Relaxed surfaces of GeSb2Te4 (R-3m)

Miller indices refer to the conventional cell with roughly a = 4.2 Å, c = 40.9 Å. A slab's termination, or an adsorbate's site, needn't be the most stable one. Unless it was free, the lattice is the bulk crystal's, which may come from another functional.

A (0001) slab (GeSb2Te4), relaxed in r2SCAN+rVV10:
7
Lattice="4.2595 0 0 -2.1298 3.6889 0 0 0 25.0559" pbc="T T F"
Te 0 0 7.149
Sb 0 2.459 8.837
Te 2.13 1.23 10.85
Ge 0 0 12.528
Te 0 2.459 14.206
Sb 2.13 1.23 16.219
Te 0 0 17.907
